Relaxed structures: amorphous In65Sn21Si14 oxide

A learned potential made each cell by melting and quenching, and DFT then relaxed it at 0 K.

A cell of the glass, with its volume free (In24O62Si5Sn8), relaxed in r2SCAN+rVV10:
99
Lattice="10.894 0 0 0 10.894 0 0 0 10.894" pbc="T T T"
O 6.871 1.536 0.135
O 9.506 5.832 0.053
In 0.465 10.128 0.316
O 3.946 6.304 0.363
O 1.038 2.939 0.699
O 9.007 3.078 0.684
O 6.703 6.589 0.823
O 9.799 0.279 1.006
In 2.86 1.766 0.964
In 10.643 4.548 1.181
In 8.656 7.319 1.168
In 6.748 10.541 1.213
In 2.106 6.878 1.275
O 4.647 0.66 1.36
O 1.981 10.791 1.821
Sn 7.474 2.721 1.885
In 5.14 5.597 1.904
Sn 3.807 9.818 1.958
O 0.206 6.646 2.117
O 5.662 3.551 2.157
O 5.63 9.043 2.155
O 8.292 9.139 2.249
O 2.986 8.14 2.725
O 7.443 0.946 2.767
In 9.368 0.01 3.014
O 3.178 5.528 3.04
O 2.757 2.343 3.093
O 10.816 4.266 3.289
O 8.468 6.597 3.252
O 8.191 3.673 3.52
O 5.864 6.412 3.632
In 6.961 8.255 3.637
In 1.592 0.554 3.842
O 10.595 1.547 3.839
In 4.695 2.754 3.87
O 0.184 9.781 3.901
O 3.739 10.601 3.919
In 1.876 4.08 3.997
In 10.44 6.365 4.04
Sn 7.376 5.368 4.53
Sn 2.999 7.122 4.472
Sn 9.81 3.144 4.784
O 5.96 4.006 5.04
O 6.092 9.602 5.003
O 1.43 5.946 5.057
Si 4.836 10.647 5.114
O 8.887 10.178 5.162
O 5.354 1.3 5.252
Si 10.338 9.392 5.308
O 3.415 3.706 5.407
O 1.975 8.55 5.383
O 9.19 5.095 5.514
O 10.038 7.816 5.493
O 0.676 3.401 5.813
O 7.225 7.158 5.766
O 2.078 0.771 5.946
O 4.405 6.938 5.867
O 8.609 2.081 6.021
O 4.199 10.047 6.493
In 6.634 2.627 6.557
In 4.645 5.02 6.721
In 5.744 8.357 6.734
O 0.037 10.029 6.72
Sn 2.129 9.843 6.792
In 2.855 2.362 6.921
In 1.045 5.063 7.044
In 8.796 0.244 7.061
In 8.838 6.977 7.1
O 6.815 4.687 7.217
O 4.717 2.95 7.671
O 2.902 5.566 7.786
O 8.11 9.091 7.84
O 10.662 6.394 7.911
O 7.119 1.438 8.218
O 1.798 3.313 8.438
O 5.008 8.617 8.631
O 2.444 9.321 8.626
O 9.933 2.741 8.793
Si 6.833 5.147 8.796
O 7.748 6.482 8.842
O 5.294 5.684 9.05
O 4.239 0.351 9.083
O 9.084 0.115 9.229
Si 3.894 9.703 9.294
Si 8.399 9.491 9.437
In 5.313 2.029 9.539
Sn 0.689 2.348 9.741
O 7.058 3.788 9.669
In 3.245 4.9 9.733
Sn 8.353 2.144 9.791
In 0.022 6.944 9.858
O 1.577 0.664 10.094
O 9.495 8.563 10.208
In 5.564 7.553 10.34
O 7.042 9.427 10.338
O 3.88 3.111 10.603
O 1.383 5.462 10.628
O 3.991 9.147 10.843
O 1.236 8.292 10.891

A cell of the glass, with its volume free (In24O62Si5Sn8), relaxed in r2SCAN+rVV10:
99
Lattice="10.9047 0 0 0 10.9047 0 0 0 10.9047" pbc="T T T"
O 9.862 5.614 0.003
Si 4.291 9.499 0.073
In 7.07 8.8 0.313
O 4.832 8.077 0.625
Sn 1.483 9.856 0.558
In 0.585 4.644 0.824
O 8.353 10.423 0.773
O 3.447 10.551 1.004
Sn 8.179 5.673 1.102
In 3.487 6.527 1.12
O 5.064 5.121 1.265
In 7.711 1.586 1.391
O 0.308 0.095 1.611
O 7.62 3.869 1.734
O 7.568 7.457 1.717
O 5.708 2.032 1.753
O 2.43 2.074 1.804
O 2.133 8.39 1.9
O 1.888 5.62 2.161
O 0.284 3.453 2.649
In 9.528 10.283 2.6
Sn 5.756 3.873 2.731
O 10.152 8.308 2.721
In 4.144 1.133 2.8
O 9.336 5.684 2.816
O 9.136 1.539 2.914
O 5.137 10.016 2.955
In 0.84 1.371 3.183
In 0.798 7.148 3.304
O 4.159 7.191 3.26
In 9.174 3.653 3.491
Sn 3.346 9.125 3.513
O 4.068 3.271 3.646
O 6.318 5.55 3.621
O 2.562 0.063 3.695
In 2.161 4.11 3.695
In 8.504 7.445 3.739
O 7.09 3.122 4.114
O 8.093 9.81 4.062
Si 5.369 6.668 4.239
O 10.68 10.852 4.536
O 6.553 7.769 4.574
Sn 6.145 9.802 4.737
O 1.276 5.685 4.756
O 1.882 8.336 4.785
O 5.868 0.898 4.86
O 1.525 2.497 4.936
O 4.324 9.139 5.343
Si 6.68 2.206 5.378
O 9.704 4.419 5.374
O 9.845 7.389 5.464
O 4.652 6.16 5.626
In 8.976 10.844 5.806
In 0.932 9.833 5.922
O 8.159 1.773 5.963
Sn 0.047 5.854 6.326
Si 1.599 2.001 6.489
O 5.879 3.063 6.468
O 7.278 9.612 6.51
O 2.259 0.495 6.608
In 3.387 7.663 6.557
In 9.604 3.051 6.878
O 0.106 1.636 7.009
In 8.704 8.063 7.216
O 10.053 9.791 7.279
O 2.569 2.961 7.39
In 5.842 5.853 7.371
O 7.833 6.165 7.372
O 1.96 6.303 7.428
O 4.709 0.059 7.618
O 1.983 9.017 7.609
O 10.863 4.517 7.839
O 5.056 7.772 7.915
In 4.714 2.32 7.95
O 10.278 6.995 8.134
In 6.099 9.6 8.257
O 8.316 3.446 8.405
O 4.634 4.599 8.421
Sn 2.854 10.694 8.449
O 8.189 0.73 8.614
In 2.278 4.603 8.803
In 9.051 5.364 8.975
In 1.149 7.61 9.058
O 7.916 8.803 9.228
Si 7.871 2.17 9.33
O 3.642 1.342 9.479
In 9.508 10.304 9.532
O 6.258 2.407 9.568
O 1.335 0.374 9.918
O 3.06 9.161 9.912
O 0.864 3.358 10.155
O 7.219 5.529 10.221
In 5.47 4.23 10.344
O 0.068 8.953 10.318
O 5.644 10.124 10.326
O 2.02 6.219 10.354
O 3.396 3.79 10.504
Sn 2.306 2.104 10.74
O 8.738 2.229 10.677

A cell of the glass, with its volume free (In24O62Si5Sn8), relaxed in r2SCAN+rVV10:
99
Lattice="10.814 0 0 0 10.814 0 0 0 10.814" pbc="T T T"
In 3.417 3.823 0.06
Sn 9.181 5.018 0.064
O 8.235 3.241 0.217
In 5.601 10.041 0.29
Si 0.526 2.153 0.392
In 1.736 9.767 0.461
O 7.779 6.43 0.596
O 0.008 8.593 0.596
Si 4.093 6.979 0.765
O 2.588 7.637 0.757
O 7.571 9.219 0.914
Sn 6.406 2.862 0.987
O 10.167 1.355 1.208
O 10.806 5.652 1.197
O 1.631 2.933 1.35
O 3.907 5.493 1.417
O 5.215 7.912 1.47
O 4.462 2.809 1.695
O 7.531 1.293 1.845
O 5.036 10.689 2.113
Sn 7.139 7.793 2.252
O 1.99 10.632 2.286
O 6.629 4.291 2.363
In 10.777 7.56 2.421
In 3.589 1.221 2.713
In 0.818 4.32 2.807
O 9.548 3.901 2.914
In 9.164 1.876 3.098
In 4.848 4.985 3.245
O 8.909 7.122 3.208
O 1.361 6.366 3.337
In 6.501 0.262 3.511
In 7.951 5.095 3.746
O 6.401 6.604 3.704
O 7.534 9.301 3.667
O 10.686 9.106 3.865
O 2.084 1.727 4.087
O 2.858 4.503 4.077
Sn 1.136 10.718 4.061
O 3.922 6.793 4.287
O 7.558 1.791 4.44
O 4.79 0.965 4.524
Si 2.476 6.116 4.507
O 10.313 0.862 4.637
O 0.567 3.972 4.931
O 5.859 4.382 5.018
Sn 8.965 8.701 4.995
O 2.439 9.817 5.293
O 9.029 5.446 5.453
In 2.324 3.019 5.713
In 5.521 7.334 5.659
Si 10.132 4.342 5.868
O 1.79 6.431 5.935
O 5.673 9.374 6.029
Sn 4.246 10.767 6.138
O 9.307 2.976 6.242
O 7.636 7.761 6.196
O 8.465 10.358 6.301
In 7.447 1.863 6.448
O 10.254 8.056 6.459
Si 5.406 4.421 6.558
O 3.766 4.341 6.75
In 10.138 0.764 6.84
In 1.472 8.588 6.784
O 3.428 1.683 6.864
O 3.917 7.529 7.086
O 10.672 4.987 7.296
O 5.915 5.787 7.272
O 6.073 0.6 7.414
O 0.865 2.309 7.45
O 6.165 3.237 7.357
In 9.1 6.562 7.513
Sn 7.156 9.477 7.698
O 0.749 10.415 7.7
In 2.778 5.9 7.767
O 3.304 10.215 7.825
Sn 2.135 0.989 8.406
O 8.797 1.655 8.378
In 9.926 3.373 8.415
O 7.642 7.56 8.714
O 1.854 7.714 8.69
In 5.252 2.027 8.775
O 8.354 4.846 8.909
In 3.924 8.557 8.903
O 5.819 9.34 9.167
O 8.584 10.064 9.249
In 6.44 5.819 9.375
O 3.367 2.15 9.546
O 2.276 5.037 9.601
O 10.02 6.608 9.644
O 4.601 6.771 10.011
O 5.52 3.944 10.165
O 1.108 0.926 10.262
O 10.725 3.398 10.317
In 8.856 8.306 10.324
O 6.297 1.239 10.415
In 1.138 6.636 10.369
O 3.544 9.987 10.441
In 8.468 0.991 10.468

A cell of the glass, with its volume free (In24O62Si6Sn7), relaxed in r2SCAN+rVV10:
99
Lattice="10.8025 0 0 0 10.8025 0 0 0 10.8025" pbc="T T T"
O 7.25 10.66 0.029
O 4.453 5.789 0.071
O 9.112 7.669 0.239
Sn 6.356 6.528 0.414
Sn 9 1.047 0.476
O 10.776 1.962 0.502
O 1.966 6.813 0.616
O 2.897 1.442 1.106
O 10.189 5.141 1.141
In 5.586 9.94 1.165
O 8.152 2.683 1.308
Sn 1.347 5.139 1.486
In 10.042 8.926 1.596
Sn 6.196 2.725 1.726
O 6.822 5.088 1.805
O 6.005 7.961 1.845
O 0.978 9.895 1.946
O 3.744 9.399 2.018
In 1.135 1.725 2.211
O 9.003 10.699 2.153
O 5.7 0.887 2.411
In 8.832 4.284 2.571
O 4.624 3.435 2.702
Si 2.36 9.803 2.745
O 1.747 3.693 2.791
O 1.307 6.172 3.248
O 9.191 7.906 3.229
O 2.415 0.451 3.544
In 4.535 7.945 3.471
O 3.964 5.963 3.557
O 7.159 3.285 3.745
In 5.799 5.013 3.679
In 4.104 1.682 3.752
O 10.512 1.812 3.761
O 2.315 8.634 3.892
In 8.931 0.404 4.164
O 9.202 5.142 4.333
O 6.662 6.978 4.341
Si 7.926 8.042 4.274
O 7.371 9.562 4.306
Sn 2.387 4.855 4.465
In 10.552 6.693 4.493
O 4.493 9.509 4.917
O 2.743 2.93 5.062
O 4.962 1.383 5.621
In 0.638 1.761 5.671
O 8.767 7.63 5.679
Sn 2.531 9.402 5.736
O 7.582 0.882 5.751
O 5.648 4.627 5.776
O 0.825 5.349 5.781
O 0.821 8.098 5.849
O 10.167 10.707 5.832
In 7.236 3.051 5.853
Sn 6.034 10.356 5.946
O 3.282 5.686 6.17
O 9.452 2.639 6.321
O 2.161 0.41 6.4
In 7.064 6.551 6.597
O 6.335 8.481 6.781
In 10.023 8.848 6.928
In 3.375 2.055 7.006
In 10.18 4.494 7.015
Si 4.571 5.101 6.953
O 8.04 4.813 7.098
O 3.141 8.309 7.223
O 1.249 3.005 7.354
In 1.685 6.758 7.399
In 9.007 0.978 7.515
O 6.638 2.494 7.793
O 5.358 6.199 7.845
O 5.293 10.605 7.84
O 4.209 3.805 7.867
O 8.464 9.803 7.935
O 10.418 6.477 8.04
In 4.912 8.474 8.354
O 0.1 0.825 8.585
O 0.52 8.947 8.555
O 2.702 5.947 9.012
In 7.69 3.747 9.062
O 9.886 3.997 9.122
In 6.134 1.071 9.275
O 3.049 1.901 9.273
In 0.767 2.715 9.424
Si 0.515 10.287 9.414
O 8.343 1.686 9.458
In 8.195 9.048 9.78
In 3.851 3.891 9.948
O 6.412 8.061 9.894
O 7.652 5.551 10.008
In 9.78 5.952 10.005
O 3.761 8.244 10.054
O 1.926 10.506 10.145
Si 3.171 6.802 10.318
O 4.596 0.12 10.402
Si 3.106 0.753 10.48
O 5.721 2.926 10.522
O 10.045 10.154 10.512
O 1.921 3.973 10.724

A cell of the glass, with its volume free (In24O62Si5Sn8), relaxed in r2SCAN+rVV10:
99
Lattice="10.8541 0 0 0 10.8541 0 0 0 10.8541" pbc="T T T"
Sn 5.328 2.778 0.157
Sn 10.651 2.886 0.194
Si 3.102 7.344 0.18
O 7.282 3.243 0.265
O 10.163 8.861 0.332
In 5.071 10.083 0.342
O 1.538 3.956 0.401
O 6.659 5.935 0.442
O 4.58 8.035 0.485
O 8.731 0.425 0.629
Sn 1.053 10.017 0.675
O 3.379 5.904 0.901
O 1.814 8.024 0.947
O 0.576 1.218 1.053
O 2.992 10.536 1.055
O 5.416 1.091 1.215
Sn 8.217 4.905 1.205
In 8.428 9.331 1.577
O 9.457 3.348 1.772
O 4.673 3.708 1.77
In 5.221 6.214 1.963
O 9.281 6.547 1.999
In 2.565 4.319 2.228
In 8.259 1.654 2.362
In 0.375 7.492 2.463
O 0.141 9.752 2.5
In 3.731 0.683 2.696
O 6.895 7.98 2.742
O 6.882 5.061 2.949
O 1.211 5.645 3.136
O 7.835 10.625 3.135
In 0.548 0.885 3.201
O 5.171 10.121 3.297
O 4.497 7.523 3.544
O 1.639 2.9 3.589
O 3.973 5.003 3.717
Si 5.675 8.628 3.651
In 8.268 6.566 3.828
O 9.756 1.811 3.887
O 7.001 2.366 3.862
Sn 5.486 3.678 3.92
O 2.256 0.25 4.139
O 4.386 1.982 4.194
O 1.511 8.093 4.199
O 9.491 8.262 4.511
In 2.77 6.479 4.639
In 6.321 0.536 4.725
O 9.319 4.931 4.685
In 0.358 4.152 4.752
O 6.242 8.784 5.189
In 2.506 1.836 5.488
Sn 0.426 8.764 5.681
In 9.4 1.308 5.824
O 5.953 4.331 5.797
O 7.436 6.699 5.846
O 1.37 5.53 5.952
Sn 8.266 8.675 6.096
O 0.01 10.642 6.14
O 7.906 10.654 6.113
O 0.434 2.398 6.246
In 7.989 4.556 6.174
O 3.915 6.347 6.449
O 5.449 0.91 6.596
Sn 5.612 7.402 6.748
O 8.174 2.596 6.857
O 3.402 3.081 6.87
O 9.91 8.178 7.103
O 1.734 8.281 7.092
O 4.66 9.003 7.311
O 2.51 0.509 7.356
In 4.644 4.584 7.503
In 1.934 6.294 7.809
O 7.17 8.522 7.833
In 6.277 10.404 7.884
In 0.58 0.89 8.028
In 4.157 1.608 8.125
O 8.692 4.852 8.168
O 5.829 6.169 8.338
In 2.96 9.447 8.339
In 7.697 3.047 8.844
O 9.564 10.577 8.837
O 5.6 3.182 8.945
O 2.856 4.738 8.942
O 0.158 6.348 8.894
In 10.288 8.549 9.133
Si 9.558 5.738 9.221
O 7.205 0.885 9.271
O 1.009 2.647 9.255
O 4.565 10.707 9.275
O 2.867 7.506 9.434
O 1.198 10.024 9.473
O 8.738 7.062 9.641
O 9.419 2.089 9.662
Si 2.282 3.521 9.821
In 6.693 7.405 9.821
Si 8.685 0.601 9.883
O 3.468 2.454 10.165
O 9.66 4.737 10.527
O 6.983 9.219 10.814

A cell of the glass, with its volume free (In24O62Si5Sn8), relaxed in r2SCAN+rVV10:
99
Lattice="10.8022 0 0 0 10.8022 0 0 0 10.8022" pbc="T T T"
Sn 2.507 3.195 0.105
O 1.055 7.547 0.181
O 7.351 0.055 0.259
O 9.358 3.252 0.402
O 4.486 9.479 0.383
O 3.432 1.391 0.56
O 4.388 3.86 0.612
In 10.522 1.518 0.73
O 1.881 5.027 0.732
O 6.717 7.973 0.835
Si 8.381 7.982 0.763
O 4.176 6.653 0.952
In 10.347 5.062 1.189
In 7.357 3.282 1.266
O 0.904 10.603 1.317
O 8.806 6.539 1.365
Si 4.619 5.172 1.556
O 8.848 9.251 1.68
Si 7.784 0.112 1.815
O 1.381 2.639 1.797
O 6.222 5.06 1.759
In 2.071 7.041 1.941
O 6.752 1.58 2.2
O 9.226 0.837 2.272
In 5.29 8.923 2.325
In 2.568 0.89 2.413
O 8.666 4.189 2.725
O 0.643 5.546 2.865
O 3.752 5.128 2.952
In 10.458 9.883 2.99
O 6.941 10.118 3.036
In 7.505 5.957 3.119
O 0.823 8.197 3.14
O 3.511 7.961 3.256
O 4.204 10.566 3.314
In 1.886 3.981 3.527
O 6.184 7.533 3.761
O 1.46 10.736 4.027
In 6.002 1.087 4.094
O 2.991 2.279 4.068
O 9.08 6.662 4.279
In 9.208 3.222 4.447
O 0.383 2.765 4.556
In 4.426 6.362 4.644
In 0.485 6.836 4.644
O 6.202 4.735 4.666
Sn 3.043 9.408 4.675
O 9.356 9.495 4.714
O 7.959 1.709 4.98
In 7.38 8.93 5.038
O 1.92 5.418 5.15
Sn 1.673 1.45 5.429
O 6.005 10.409 5.607
O 5.323 2.309 5.781
Si 8.806 6.204 5.835
O 1.494 8.575 5.767
O 8.949 4.623 5.944
O 4.058 8.036 5.911
Si 5.596 3.942 5.953
O 3.212 0.169 6.065
O 4.202 4.804 6.187
O 7.413 7.03 6.167
O 10.061 7.031 6.515
In 10.429 9.298 6.515
O 0.133 0.562 6.613
In 8.42 1.096 6.854
In 2.289 4.532 7.043
Sn 5.05 0.595 7.121
O 1.773 2.523 7.15
O 8.565 9.817 7.264
O 6.346 4.168 7.39
In 2.66 8.353 7.555
O 1.55 6.269 7.888
O 9.58 2.495 8.023
In 6.646 6.378 7.951
O 6.817 0.836 8.134
O 4.332 9.883 8.258
Sn 0.555 1.367 8.434
O 8.526 5.702 8.406
O 0.52 8.669 8.359
O 4.383 1.749 8.745
In 10.279 6.87 8.695
O 6.521 8.318 8.853
O 3.078 4.182 9.12
In 5.206 3.718 9.19
In 7.82 10 9.232
O 1.897 10.78 9.244
Sn 8.951 3.93 9.255
O 3.372 7.749 9.354
O 5.397 5.868 9.455
O 10.03 0.301 9.715
In 2.264 6.099 9.824
Sn 3.8 0.117 9.883
O 10.522 5.156 9.868
O 0.878 2.533 9.988
O 7.111 3.502 10.009
O 9.081 8.271 10.097
Sn 5.173 7.761 10.215
In 0.501 9.455 10.329
